Relaxed structures: WSe2 on ZrS3

In the stack, the two sheets are strained by up to about 3% to share a cell.

The stack (S48Se32W16Zr16), relaxed in r2SCAN+rVV10:
112
Lattice="8.8284 0 0 -2.7586 17.0675 0 0 0 26.713" pbc="T T F"
S 4.966 0.777 7.008
S 0.298 1.225 7.011
S 7.933 2.908 7.007
S 3.261 3.358 7.009
S 2.071 5.042 7.007
S 6.227 5.491 7.013
S 5.034 7.174 7.006
S 0.366 7.627 7.012
S -0.827 9.311 7.008
S 3.333 9.759 7.012
S 2.14 11.442 7.007
S 6.296 11.891 7.009
S 5.106 13.576 7.007
S 0.433 14.025 7.013
S -0.759 15.708 7.006
S 3.401 16.161 7.012
Zr 7.045 1.002 8.577
Zr 1.182 3.137 8.577
Zr 4.147 5.269 8.577
Zr 7.112 7.402 8.575
Zr 1.251 9.536 8.577
Zr 4.217 11.67 8.577
Zr -1.647 13.803 8.577
Zr 1.318 15.936 8.576
S 2.628 1.005 9.476
S 5.597 3.135 9.478
S -0.268 5.269 9.476
S 2.697 7.404 9.475
S 5.664 9.538 9.475
S -0.198 11.67 9.477
S 2.769 13.802 9.474
S 5.733 15.937 9.476
S -0.301 2.07 10.443
S 2.662 4.206 10.441
S 5.628 6.339 10.441
S -0.236 8.471 10.442
S 2.734 10.604 10.442
S 5.698 12.741 10.442
S -0.167 14.872 10.441
S 2.8 17.005 10.441
Zr 4.111 2.074 11.343
Zr 7.075 4.207 11.343
Zr 1.21 6.342 11.338
Zr 4.181 8.475 11.339
Zr -1.683 10.607 11.342
Zr 1.284 12.737 11.339
Zr 4.251 14.871 11.339
Zr -1.611 17.004 11.342
S 3.232 0.167 12.906
S 2.022 1.839 12.91
S 6.192 2.313 12.925
S 4.985 3.987 12.9
S 0.328 4.428 12.898
S -0.864 6.112 12.922
S 3.295 6.564 12.882
S 2.107 8.251 12.912
S 6.254 8.704 12.917
S 5.066 10.389 12.911
S 0.391 10.828 12.911
S -0.795 12.515 12.909
S 3.351 12.97 12.919
S 2.164 14.659 12.877
S 6.324 15.101 12.922
S 5.133 16.786 12.903
Se 5.342 0.878 16.369
Se 8.48 1.949 16.365
Se 2.795 3.02 16.372
Se 5.934 4.082 16.378
Se 0.239 5.153 16.384
Se 3.378 6.214 16.387
Se 6.511 7.277 16.377
Se 0.82 8.348 16.373
Se 3.962 9.41 16.369
Se 7.101 10.483 16.366
Se 1.416 11.556 16.374
Se 4.554 12.615 16.376
Se -1.142 13.686 16.378
Se 1.998 14.747 16.386
Se 5.131 15.81 16.382
Se -0.56 16.882 16.376
W 0.313 0.172 18.043
W 3.455 1.238 18.042
W 6.595 2.3 18.042
W 0.903 3.369 18.042
W 4.044 4.436 18.049
W 1.489 6.574 18.05
W 4.628 7.638 18.049
W -1.066 8.704 18.042
W 2.075 9.771 18.041
W 5.213 10.835 18.041
W -0.477 11.906 18.042
W 5.801 14.035 18.05
W 0.108 15.105 18.048
W 3.246 16.172 18.049
W 7.179 5.504 18.05
W 2.666 12.97 18.05
Se 5.34 0.883 19.715
Se 8.48 1.949 19.713
Se 2.79 3.014 19.714
Se 5.93 4.078 19.717
Se 0.239 5.148 19.716
Se 3.376 6.215 19.719
Se 6.514 7.284 19.718
Se 0.822 8.352 19.713
Se 3.961 9.417 19.714
Se 7.101 10.482 19.711
Se 1.41 11.547 19.713
Se 4.551 12.611 19.718
Se -1.14 13.681 19.717
Se 1.996 14.748 19.719
Se 5.134 15.816 19.717
Se -0.557 16.885 19.713
